Relaxed surfaces of NaIn2N2 (R-3m)

Miller indices refer to the conventional cell with roughly a = 3.5 Å, c = 21.4 Å. A slab's termination, or an adsorbate's site, needn't be the most stable one. Unless it was free, the lattice is the bulk crystal's, which may come from another functional.

A (0001) slab (4 In, 4 N and 2 Na atoms, net moment 0.6 μB), relaxed in r2SCAN+rVV10:
10
Lattice="3.4683 0 0 -1.7342 3.0037 0 0 0 27.7172" pbc="T T F"
In 0 2.002 7.427
N 1.734 1.001 8.013
Na 0 0 10.056
N 0 2.002 11.521
In 1.734 1.001 12.43
In 1.734 1.001 15.287
N 0 0 16.196
Na 0 2.002 17.661
N 1.734 1.001 19.704
In 0 0 20.29
